Relaxed structures from a DFT study of interstitial H in amorphous In-Ga-Zn oxide (In:Ga:Zn = 1:1:2)

They can include metastable forms and reference structures, such as a clean host or a free molecule. Learned potentials proposed many of the starting structures, and made any amorphous part.

A periodic cell (Ga18HIn18O90Zn36, charge -1), relaxed in HSE06:
163
Lattice="12.8336 0 0 0 12.8336 0 0 0 12.8336" pbc="T T T"
O 3.065 7.222 0.064
Zn 4.918 7.941 0.076
O 7.68 9.244 0.058
O 2.174 12.611 0.066
O 11.429 5.36 0.2
O 8.134 5.902 0.182
Zn 5.647 12.523 0.24
Zn 11.842 1.71 0.619
O 9.608 10.997 0.747
O 7.474 12.824 0.784
Zn 8.194 7.606 1.038
Ga 8.271 1.704 1.145
O 0.629 7.036 1.07
O 3.668 2.047 1.173
O 10.18 7.991 1.236
O 12.506 12.744 1.282
Ga 2.125 1.076 1.44
O 10.103 1.387 1.362
O 0.82 2.407 1.415
Ga 2.243 6.214 1.444
O 1.564 10.028 1.397
Zn 7.736 10.708 1.356
Zn 2.998 11.247 1.443
O 5.557 4.617 1.519
O 4.829 11.515 1.657
O 5.395 7.792 1.912
In 11.631 6.476 1.986
In 10.607 12.277 2.035
Zn 4.138 3.516 2.304
Zn 10.665 9.209 2.619
O 2.552 4.784 2.66
O 7.921 2.263 2.849
In 6.267 6.018 2.833
Zn 0.755 3.633 2.884
O 7.958 7.139 2.89
Zn 1.061 8.759 2.921
O 2.328 12.807 2.932
O 2.586 7.459 2.994
O 7.085 10.596 3.135
O 11.658 10.801 3.054
O 12.136 4.93 3.285
Ga 4.297 8.147 3.307
O 12.116 8.068 3.329
Zn 0.618 11.714 3.272
Ga 5.347 11.113 3.374
O 9.305 12.472 3.648
Zn 6.542 2.901 3.973
O 4.179 9.819 4.003
O 4.643 2.707 4.062
H 12.464 0.121 4.222
O 9.403 9.402 4.205
Zn 3.621 0.79 4.273
Ga 8.484 10.979 4.283
In 9.134 1.553 4.448
O 4.821 6.647 4.35
O 1.11 10.144 4.4
O 6.987 4.851 4.497
In 2.9 5.782 4.526
Ga 8.461 7.84 4.491
O 5.217 12.45 4.622
O 0.738 3.307 4.805
Zn 11.992 9.604 4.775
O 9.738 6.562 4.979
Ga 12.572 4.833 5.101
Ga 8.751 5.049 5.248
O 1.072 6.158 5.343
O 9.292 3.365 5.388
Zn 2.725 10.06 5.421
O 7.239 1.534 5.553
O 7.069 7.833 5.671
Ga 11.849 12.7 5.711
O 7.785 11.415 5.925
O 10.443 0.985 5.993
O 3.052 1.457 5.968
Ga 6.486 12.757 5.955
O 11.224 10.995 6.101
Zn 1.258 2.161 6.25
O 3.746 4.968 6.248
In 4.373 2.938 6.272
In 6.074 5.907 6.289
O 12.159 8.294 6.313
O 2.732 8.248 6.383
Zn 10.79 6.814 6.624
Ga 0.998 7.531 6.551
O 11.668 5.019 6.672
O 0.406 0.444 6.767
Zn 7.871 2.946 6.85
O 2.909 11.479 6.769
O 8.088 5.383 6.956
Zn 7.071 9.26 6.969
O 6.091 3.721 7.098
Zn 9.454 11.3 7.142
O 5.195 9.708 7.32
Zn 11.976 9.858 7.532
O 5.765 12.615 7.645
Ga 4.111 8.247 7.675
O 8.8 9.579 7.676
Ga 4.434 11.336 7.724
O 1.391 3.416 7.836
Ga 1.48 12.173 7.775
Zn 10.421 1.584 7.864
Zn 2.851 4.723 7.983
O 5.304 6.887 7.979
Zn 12.498 4.156 8.236
O 0.754 6.958 8.266
O 0.708 10.637 8.297
O 10.156 12.508 8.445
O 8.96 2.855 8.456
O 3.943 3.019 8.464
O 10.076 6.76 8.479
In 8.937 5.007 8.819
O 11.77 2.379 9.02
Zn 2.307 2.318 9.2
O 1.715 0.407 9.313
In 5.726 3.546 9.271
O 3.221 8.522 9.272
O 11.501 9.13 9.27
In 9.305 8.727 9.453
O 4.136 11.579 9.534
Ga 1.992 7.213 9.575
O 2.947 5.661 9.666
In 11.819 7.083 9.692
O 6.708 1.792 9.792
O 7.064 5.034 9.822
Zn 6.197 6.84 9.836
In 5.863 12.775 9.892
O 7.256 8.481 9.998
Zn 12.768 1.069 10.086
O 12.373 5.096 10.072
Zn 0.142 10.258 10.108
Ga 10.416 12.08 10.173
Zn 3.565 9.987 10.55
In 8.541 2.346 10.611
Zn 11.396 3.515 10.673
O 9.606 4.223 10.728
O 9.571 10.532 10.782
O 12.197 12.119 10.767
Zn 2.816 0.115 10.995
O 0.791 7.38 10.973
O 9.518 0.593 11.118
O 2.481 2.187 11.138
O 10.157 7.547 11.11
O 6.906 11.47 11.116
Ga 6.715 9.63 11.326
O 1.775 10.267 11.296
O 4.989 3.818 11.393
O 4.715 0.453 11.615
In 3.636 5.465 11.591
O 12.435 2.284 11.724
O 5.465 6.471 11.664
O 4.948 9.491 11.785
Zn 0.197 5.707 12.029
Zn 4.197 2.254 12.149
Zn 9.793 5.751 12.085
Zn 8.543 12.047 12.076
O 12.272 9.673 12.333
Zn 1.291 3.062 12.36
In 10.256 9.278 12.382
In 6.638 4.672 12.468
O 7.733 2.774 12.561
In 1.312 8.612 12.622
O 1.925 4.867 12.667
In 0.382 11.479 12.671

A periodic cell (Ga18HIn18O90Zn36, charge -1), relaxed in r2SCAN:
163
Lattice="12.8336 0 0 0 12.8336 0 0 0 12.8336" pbc="T T T"
O 2.174 12.609 0.044
O 3.033 7.195 0.065
Zn 4.872 7.907 0.068
O 7.84 9.367 0.059
Zn 5.678 12.308 0.064
O 11.434 5.356 0.192
O 8.111 5.946 0.165
Zn 11.778 1.704 0.54
O 7.557 12.701 0.633
Ga 8.233 1.651 0.926
Zn 8.129 7.646 1.039
O 3.63 2.11 1.119
O 10.008 1.416 1.232
O 0.614 7.089 1.158
O 10.132 7.881 1.247
O 12.395 12.762 1.183
Zn 3.038 11.234 1.343
Ga 2.122 1.095 1.404
O 0.784 2.395 1.381
O 1.581 10.052 1.375
O 9.941 10.728 1.376
Zn 7.949 10.842 1.407
O 5.676 4.538 1.457
Ga 2.213 6.207 1.469
O 4.857 11.49 1.581
H 6.772 3.201 1.89
O 5.387 7.74 1.875
In 11.595 6.537 1.985
O 7.332 2.506 2.316
Zn 4.212 3.5 2.306
In 10.683 12.504 2.323
O 2.58 4.76 2.632
Zn 10.414 9.274 2.601
Zn 0.731 3.633 2.83
In 6.283 5.988 2.811
O 2.473 0.052 2.921
O 7.927 7.213 2.894
Zn 1.095 8.809 2.889
O 2.563 7.456 3.007
O 7.11 10.544 3.107
O 12.031 8.451 3.232
O 12.2 5.042 3.284
Ga 4.292 8.114 3.281
Ga 5.374 11.071 3.302
Zn 1.052 11.863 3.652
O 9.136 12.631 3.669
O 4.178 9.799 3.948
O 12.038 12.094 3.933
O 4.801 2.737 3.999
Zn 3.821 0.921 4.173
In 10.397 2.15 4.203
Zn 6.855 2.813 4.188
O 4.821 6.645 4.335
O 9.402 9.472 4.287
Ga 8.454 11.088 4.287
O 6.971 4.914 4.508
In 2.929 5.702 4.53
Ga 8.454 7.876 4.507
O 1.141 10.091 4.452
O 5.239 12.398 4.552
O 0.795 3.34 4.756
Zn 11.976 9.607 4.838
O 9.753 6.549 4.917
Ga 12.621 4.853 5.102
O 8.852 3.233 5.182
Ga 8.732 5.046 5.26
O 1.106 6.161 5.372
Zn 2.811 9.971 5.42
O 7.059 7.879 5.683
Ga 11.748 12.563 5.708
O 6.655 1.667 5.827
O 3.159 1.463 5.897
O 7.732 11.406 5.968
Ga 6.404 12.714 5.963
O 10.569 1.063 6.051
Zn 1.368 2.123 6.136
In 4.623 2.844 6.244
O 3.833 4.901 6.22
O 11.113 10.88 6.183
In 6.08 5.931 6.286
O 12.141 8.245 6.314
O 0.533 0.296 6.409
O 2.759 8.21 6.418
O 11.614 4.949 6.63
Zn 10.755 6.776 6.611
Ga 1.009 7.545 6.567
O 2.927 11.424 6.714
Zn 7.829 2.794 6.907
O 8.187 5.525 6.953
Zn 7.054 9.312 6.961
O 6.181 3.898 7.215
Zn 9.379 11.305 7.194
O 5.175 9.653 7.365
Zn 11.908 9.789 7.578
Ga 1.464 12.129 7.65
O 1.399 3.371 7.748
Ga 4.112 8.19 7.728
O 5.723 12.497 7.676
O 8.727 9.615 7.784
Ga 4.373 11.256 7.768
Zn 10.495 1.572 7.884
Zn 2.91 4.624 7.903
O 5.316 6.846 8.027
Zn 12.524 4.133 8.202
O 0.696 10.596 8.222
O 0.723 6.994 8.282
O 3.984 2.904 8.407
O 9.033 2.885 8.393
O 10.198 12.49 8.448
O 10.109 6.81 8.483
In 8.945 5.048 8.808
O 11.82 2.374 9.019
Zn 2.316 2.266 9.114
O 1.69 0.375 9.183
In 5.701 3.581 9.283
O 3.241 8.452 9.344
O 11.48 9.185 9.351
In 9.295 8.714 9.508
O 6.74 1.793 9.644
O 2.923 5.562 9.61
Ga 1.992 7.136 9.574
O 4.03 11.557 9.568
In 11.828 7.101 9.72
Zn 6.181 6.838 9.831
In 5.783 12.827 9.804
O 7.096 5.034 9.927
O 12.394 5.083 10.025
Zn 0.011 1.088 10.087
O 7.257 8.45 10.084
Zn 0.21 10.287 10.066
Ga 10.51 12.104 10.182
In 8.571 2.375 10.488
Zn 3.575 9.942 10.591
Zn 11.4 3.523 10.652
O 9.636 4.273 10.704
O 12.278 12.122 10.745
Zn 2.798 0.047 10.92
O 9.58 10.652 10.949
O 0.805 7.321 10.992
O 9.566 0.643 11.062
O 2.445 2.12 11.067
O 10.158 7.564 11.142
O 6.774 11.457 11.054
O 1.779 10.255 11.288
O 4.94 3.802 11.351
Ga 6.72 9.614 11.385
O 4.707 0.449 11.577
In 3.583 5.437 11.572
O 5.409 6.479 11.627
O 12.44 2.293 11.686
Zn 8.433 12.11 11.802
O 4.952 9.516 11.872
Zn 0.172 5.632 11.988
Zn 4.174 2.227 12.113
Zn 9.792 5.776 12.109
Zn 1.304 3.028 12.334
In 6.661 4.709 12.309
O 12.27 9.64 12.346
O 7.678 2.751 12.373
In 10.255 9.278 12.468
In 1.298 8.592 12.618
O 1.88 4.846 12.664
In 0.362 11.463 12.696

A periodic cell (Ga18HIn18O90Zn36, charge -1), relaxed in HSE06:
163
Lattice="12.8336 0 0 0 12.8336 0 0 0 12.8336" pbc="T T T"
O 3.021 7.193 0.048
O 2.16 12.614 0.05
O 8.105 5.946 0.133
Zn 4.861 7.896 0.06
O 7.843 9.366 0.063
Zn 5.679 12.328 0.088
O 11.438 5.367 0.19
Zn 11.783 1.694 0.539
O 7.557 12.701 0.628
Ga 8.235 1.652 0.928
Zn 8.142 7.627 1.035
O 3.635 2.114 1.114
O 0.617 7.088 1.136
O 10.004 1.403 1.218
O 10.141 7.877 1.246
O 12.373 12.746 1.173
Zn 3.026 11.25 1.34
Ga 2.134 1.101 1.406
O 0.794 2.389 1.378
O 1.584 10.046 1.355
O 9.945 10.721 1.377
Zn 7.957 10.839 1.417
O 5.706 4.539 1.478
Ga 2.218 6.224 1.466
O 4.847 11.494 1.591
H 6.788 3.208 1.896
O 5.366 7.723 1.873
In 11.61 6.545 1.966
O 7.332 2.501 2.312
Zn 4.228 3.499 2.301
In 10.672 12.506 2.321
O 2.597 4.779 2.622
Zn 10.403 9.265 2.608
Zn 0.726 3.64 2.819
In 6.267 5.997 2.829
O 2.471 0.068 2.924
O 7.91 7.208 2.894
Zn 1.096 8.834 2.881
O 2.554 7.466 2.996
O 7.095 10.539 3.108
O 12.036 8.465 3.223
O 12.219 5.073 3.275
Ga 4.279 8.115 3.274
Ga 5.367 11.07 3.307
O 9.125 12.594 3.643
Zn 1.042 11.898 3.674
O 4.177 9.794 3.948
O 12.029 12.133 3.928
O 4.81 2.74 4.001
Zn 3.838 0.924 4.183
In 10.443 2.203 4.213
Zn 6.866 2.804 4.19
O 4.805 6.652 4.329
O 9.377 9.457 4.283
Ga 8.44 11.074 4.285
O 1.148 10.115 4.446
O 6.954 4.931 4.525
In 2.938 5.697 4.521
Ga 8.44 7.863 4.507
O 5.244 12.39 4.562
O 0.806 3.352 4.744
Zn 12.002 9.601 4.843
O 9.731 6.544 4.931
Ga 12.642 4.866 5.088
O 8.838 3.238 5.168
Ga 8.714 5.046 5.263
O 1.132 6.162 5.372
Zn 2.811 9.975 5.426
O 7.061 7.857 5.699
Ga 11.738 12.573 5.704
O 6.643 1.663 5.838
O 3.172 1.482 5.899
O 7.737 11.415 5.966
Ga 6.404 12.713 5.975
O 10.581 1.082 6.052
Zn 1.374 2.13 6.127
In 4.627 2.856 6.239
O 3.835 4.899 6.208
O 11.12 10.882 6.175
In 6.086 5.922 6.308
O 12.155 8.239 6.314
O 0.54 0.288 6.387
O 2.753 8.221 6.436
O 11.639 4.956 6.612
Zn 10.756 6.764 6.615
Ga 1.016 7.534 6.572
O 2.928 11.422 6.733
Zn 7.826 2.811 6.897
O 8.186 5.494 6.966
Zn 7.049 9.285 6.982
O 6.17 3.897 7.222
Zn 9.379 11.29 7.192
O 5.171 9.654 7.385
Zn 11.92 9.788 7.572
Ga 1.458 12.136 7.646
O 1.407 3.371 7.747
Ga 4.109 8.192 7.736
O 5.728 12.487 7.688
O 8.716 9.613 7.808
Ga 4.374 11.257 7.78
Zn 10.477 1.562 7.896
Zn 2.917 4.622 7.903
O 5.317 6.854 8.025
Zn 12.533 4.132 8.196
O 0.684 10.616 8.228
O 0.721 6.995 8.284
O 3.994 2.922 8.41
O 9.011 2.876 8.406
O 10.102 6.792 8.493
O 10.197 12.476 8.451
In 8.937 5.035 8.818
O 11.818 2.377 9.011
Zn 2.334 2.257 9.102
O 1.681 0.382 9.176
In 5.709 3.566 9.289
O 3.233 8.448 9.343
O 11.476 9.174 9.341
In 9.301 8.708 9.514
O 2.921 5.575 9.611
Ga 1.982 7.139 9.577
O 4.032 11.561 9.575
O 6.724 1.783 9.672
In 11.821 7.102 9.716
Zn 6.189 6.831 9.842
In 5.789 12.811 9.814
O 7.09 5.021 9.918
O 12.386 5.096 10.021
Zn 0.001 1.089 10.088
O 7.274 8.438 10.096
Zn 0.2 10.295 10.068
Ga 10.502 12.101 10.185
In 8.555 2.374 10.495
Zn 11.405 3.526 10.636
Zn 3.576 9.936 10.591
O 9.632 4.256 10.696
O 12.267 12.124 10.752
Zn 2.799 0.051 10.921
O 9.546 0.642 11.04
O 0.793 7.334 10.984
O 9.59 10.649 10.96
O 6.784 11.445 11.038
O 2.45 2.111 11.062
O 10.168 7.576 11.141
O 1.776 10.253 11.292
O 4.943 3.805 11.355
Ga 6.732 9.609 11.388
O 4.714 0.439 11.579
In 3.58 5.431 11.561
O 5.4 6.458 11.631
O 12.436 2.298 11.685
Zn 8.431 12.104 11.799
O 4.965 9.499 11.858
Zn 0.179 5.645 11.987
Zn 4.176 2.22 12.102
Zn 9.796 5.768 12.1
Zn 1.306 3.021 12.328
In 6.653 4.704 12.323
O 12.269 9.648 12.346
O 7.681 2.755 12.378
In 10.262 9.279 12.474
O 1.885 4.842 12.644
In 1.289 8.596 12.609
In 0.358 11.461 12.7

A periodic cell (Ga18HIn18O90Zn36, charge -1), relaxed in r2SCAN:
163
Lattice="12.8336 0 0 0 12.8336 0 0 0 12.8336" pbc="T T T"
O 2.23 12.559 0.042
O 11.443 5.226 0.14
O 3.036 7.234 0.096
Zn 4.874 8.05 0.092
Zn 5.675 12.585 0.315
Zn 11.892 1.623 0.578
O 7.592 12.691 0.677
Ga 8.323 1.623 1.098
O 3.806 2.034 1.13
O 0.564 6.987 1.124
Zn 8.52 6.503 1.173
O 10.087 7.673 1.219
O 12.458 12.649 1.176
O 1.598 10.001 1.34
Zn 3.072 11.139 1.308
Ga 2.265 1.059 1.386
O 10.157 1.412 1.425
O 0.904 2.341 1.405
O 5.437 4.768 1.405
O 9.873 10.609 1.45
Zn 7.831 10.681 1.435
Ga 2.208 6.219 1.481
O 4.838 11.552 1.667
O 5.24 7.956 1.946
H 9.727 4.153 2.013
In 11.577 6.343 2.002
Zn 4.156 3.557 2.246
In 10.735 12.356 2.263
O 9.496 5.013 2.388
Zn 10.338 9.09 2.569
O 2.576 4.791 2.668
O 7.861 2.179 2.789
In 6.055 6.147 2.807
O 7.82 7.207 2.834
Zn 0.838 3.564 2.889
Zn 1.01 8.84 2.868
O 2.494 0.077 2.955
O 2.47 7.494 3.043
O 11.986 8.371 3.206
O 7.029 10.544 3.17
O 12.258 4.904 3.303
Ga 4.152 8.234 3.363
Ga 5.311 11.143 3.402
Zn 0.956 11.973 3.572
O 9.188 12.433 3.654
Zn 6.516 2.888 3.92
O 12.057 12.63 3.9
O 4.622 2.789 4.043
O 4.061 9.921 4.032
Ga 8.896 4.937 4.181
Zn 3.719 0.914 4.281
O 6.99 4.87 4.326
O 9.379 9.402 4.277
Ga 8.393 10.955 4.345
In 9.098 1.524 4.442
O 4.754 6.742 4.398
O 0.999 10.21 4.366
Ga 8.423 7.824 4.465
In 2.869 5.774 4.568
O 5.281 12.537 4.592
O 0.835 3.304 4.816
O 9.708 6.508 4.765
Zn 11.916 9.467 4.848
O 9.357 3.456 5.097
Ga 12.605 4.791 5.139
O 1.02 6.175 5.341
Zn 2.607 10.042 5.447
O 7.23 1.669 5.575
O 7.11 7.875 5.717
Ga 11.706 12.657 5.701
Ga 6.494 0.033 5.97
O 3.135 1.475 6.016
O 7.745 11.462 5.991
O 10.33 0.969 6.058
O 11.12 10.925 6.07
Zn 1.319 2.139 6.245
In 4.425 3.018 6.3
O 3.628 4.964 6.302
In 6.343 5.945 6.311
O 2.721 8.252 6.376
O 12.203 8.306 6.358
O 0.41 0.394 6.559
Zn 10.201 6.23 6.614
Ga 0.977 7.514 6.583
Zn 8.049 3.301 6.682
O 11.64 4.883 6.684
O 2.866 11.498 6.713
O 8.334 5.366 6.953
O 6.155 3.892 7.085
Zn 7.052 9.302 7.062
Zn 9.415 11.317 7.191
O 5.176 9.739 7.33
Zn 11.904 9.831 7.525
Ga 4.123 8.232 7.641
O 5.669 12.689 7.607
O 8.793 9.59 7.717
Ga 4.377 11.365 7.693
Ga 1.432 12.196 7.707
Zn 10.347 1.575 7.909
O 1.383 3.357 7.868
Zn 2.791 4.727 8.031
O 5.373 6.917 7.951
Zn 12.465 4.054 8.248
O 0.66 10.658 8.225
O 0.851 6.861 8.287
O 8.938 2.884 8.439
O 3.994 3.029 8.473
O 10.074 6.752 8.515
O 10.207 12.486 8.475
In 8.934 5.008 8.931
O 11.727 2.326 9.057
O 1.704 0.423 9.249
Zn 2.367 2.301 9.203
In 5.751 3.649 9.285
O 3.268 8.501 9.279
O 11.518 9.119 9.299
In 9.331 8.725 9.485
O 4.025 11.632 9.514
In 11.879 7.049 9.591
Ga 2.069 7.165 9.619
O 3.038 5.62 9.734
In 5.794 0.024 9.792
O 6.683 1.859 9.79
Zn 6.146 6.9 9.825
O 7.083 5.125 9.916
O 12.345 5.037 10.049
O 7.266 8.479 9.977
Zn 0.167 10.25 10.036
Zn 12.813 1.058 10.064
Ga 10.494 12.098 10.213
Zn 3.55 10.001 10.534
In 8.531 2.308 10.616
Zn 11.402 3.465 10.731
O 6.957 11.432 10.652
O 12.279 12.099 10.747
O 9.61 4.189 10.797
O 9.663 10.582 10.892
Zn 2.864 0.101 10.966
O 0.793 7.297 10.962
O 2.589 2.153 11.137
O 10.149 7.509 11.121
O 9.544 0.577 11.167
Ga 6.709 9.69 11.242
O 1.728 10.184 11.261
O 5.123 3.889 11.439
O 4.792 0.438 11.636
O 12.514 2.246 11.715
In 3.721 5.469 11.702
O 5.501 6.607 11.692
O 4.955 9.611 11.803
Zn 8.385 11.954 11.828
Zn 0.211 5.606 11.979
Zn 9.866 5.764 11.999
Zn 4.353 2.287 12.104
Zn 1.37 3.025 12.354
O 12.184 9.588 12.446
In 6.838 4.87 12.485
In 10.128 9.199 12.491
O 7.769 2.755 12.581
In 1.216 8.534 12.617
In 0.394 11.393 12.636
O 1.94 4.842 12.684
O 7.87 9.597 12.701

A periodic cell (Ga18HIn18O90Zn36, charge -1), relaxed in HSE06:
163
Lattice="12.8336 0 0 0 12.8336 0 0 0 12.8336" pbc="T T T"
O 2.219 12.568 0.044
O 11.441 5.244 0.139
O 3.026 7.227 0.074
Zn 4.869 8.031 0.079
Zn 5.671 12.604 0.336
Zn 11.899 1.615 0.571
O 7.59 12.697 0.673
Ga 8.327 1.619 1.105
O 3.795 2.046 1.124
O 0.568 6.991 1.102
Zn 8.52 6.509 1.203
O 10.089 7.677 1.22
O 12.448 12.639 1.167
O 1.603 9.997 1.316
Zn 3.066 11.152 1.283
Ga 2.264 1.066 1.39
O 10.157 1.398 1.409
O 0.904 2.342 1.397
Zn 7.848 10.705 1.442
O 5.485 4.749 1.451
Ga 2.21 6.232 1.469
O 9.886 10.616 1.457
O 4.826 11.564 1.676
O 5.234 7.937 1.934
H 9.7 4.159 2.021
In 11.59 6.361 1.98
Zn 4.158 3.559 2.249
In 10.735 12.364 2.261
O 9.485 5.015 2.404
Zn 10.326 9.088 2.579
O 2.578 4.807 2.657
O 7.868 2.16 2.798
In 6.054 6.153 2.83
Zn 0.826 3.581 2.873
O 7.805 7.215 2.854
Zn 1.016 8.862 2.856
O 2.488 0.106 2.963
O 2.466 7.503 3.021
O 11.992 8.398 3.195
O 7.027 10.567 3.168
O 12.265 4.942 3.291
Ga 4.146 8.235 3.341
Ga 5.309 11.147 3.402
Zn 0.962 11.995 3.589
O 9.199 12.434 3.658
Zn 6.537 2.902 3.929
O 12.046 12.61 3.897
O 4.641 2.794 4.043
O 4.074 9.912 4.026
Ga 8.893 4.934 4.194
Zn 3.74 0.925 4.284
O 6.991 4.885 4.347
O 9.353 9.4 4.273
Ga 8.39 10.962 4.343
O 4.733 6.751 4.376
O 1.029 10.224 4.359
In 9.086 1.51 4.457
Ga 8.415 7.821 4.481
In 2.872 5.782 4.55
O 5.28 12.527 4.605
O 0.803 3.297 4.794
O 9.687 6.503 4.787
Zn 11.958 9.482 4.846
O 9.334 3.442 5.092
Ga 12.614 4.801 5.123
O 1.038 6.172 5.337
Zn 2.629 10.042 5.451
O 7.231 1.652 5.585
O 7.112 7.855 5.74
Ga 11.7 12.656 5.697
Ga 6.491 0.022 5.982
O 3.145 1.5 6.011
O 7.752 11.469 5.987
O 10.338 0.976 6.054
O 11.123 10.925 6.073
Zn 1.319 2.144 6.225
In 4.418 3.043 6.289
O 3.605 4.96 6.28
In 6.381 5.935 6.349
O 12.244 8.324 6.347
O 2.728 8.254 6.389
O 0.421 0.382 6.53
Zn 10.197 6.198 6.63
Ga 0.994 7.506 6.582
Zn 8.044 3.281 6.694
O 11.655 4.884 6.668
O 2.868 11.49 6.736
O 8.344 5.339 6.975
O 6.147 3.892 7.078
Zn 7.047 9.279 7.086
Zn 9.414 11.302 7.193
O 5.173 9.738 7.356
Zn 11.922 9.826 7.524
Ga 4.128 8.228 7.649
O 5.674 12.674 7.621
O 8.782 9.587 7.744
Ga 4.376 11.363 7.714
Ga 1.425 12.2 7.703
Zn 10.335 1.562 7.919
O 1.387 3.353 7.858
Zn 2.788 4.727 8.022
O 5.38 6.917 7.95
Zn 12.473 4.051 8.239
O 0.646 10.681 8.242
O 0.844 6.863 8.284
O 8.923 2.868 8.457
O 4.003 3.054 8.466
O 10.066 6.725 8.536
O 10.204 12.475 8.477
In 8.929 4.985 8.945
O 11.729 2.325 9.045
O 1.697 0.43 9.237
Zn 2.386 2.291 9.178
In 5.754 3.636 9.287
O 3.262 8.494 9.277
O 11.515 9.101 9.291
In 9.337 8.72 9.495
O 4.028 11.639 9.53
In 11.872 7.045 9.585
Ga 2.056 7.169 9.614
O 3.026 5.63 9.726
In 5.8 0.015 9.802
O 6.671 1.854 9.804
Zn 6.162 6.89 9.837
O 7.074 5.111 9.886
O 12.334 5.046 10.044
O 7.281 8.467 9.996
Zn 0.15 10.256 10.045
Zn 12.809 1.057 10.065
Ga 10.485 12.097 10.215
Zn 3.549 9.992 10.532
In 8.511 2.303 10.634
O 6.961 11.424 10.635
Zn 11.403 3.462 10.708
O 9.603 4.168 10.799
O 12.266 12.104 10.758
O 9.676 10.574 10.891
Zn 2.868 0.109 10.966
O 0.783 7.309 10.952
O 9.519 0.571 11.149
O 2.592 2.149 11.123
O 10.146 7.52 11.127
Ga 6.717 9.69 11.241
O 1.725 10.186 11.265
O 5.12 3.895 11.446
O 4.802 0.438 11.639
O 12.511 2.253 11.709
In 3.711 5.466 11.676
O 5.492 6.58 11.694
O 4.965 9.594 11.791
Zn 8.38 11.937 11.825
Zn 0.212 5.617 11.975
Zn 9.872 5.758 11.982
Zn 4.346 2.285 12.096
Zn 1.374 3.019 12.343
O 12.184 9.596 12.437
In 6.822 4.858 12.519
In 10.135 9.203 12.494
O 7.767 2.75 12.592
In 1.209 8.538 12.604
In 0.391 11.392 12.638
O 1.943 4.841 12.661
O 7.884 9.637 12.693
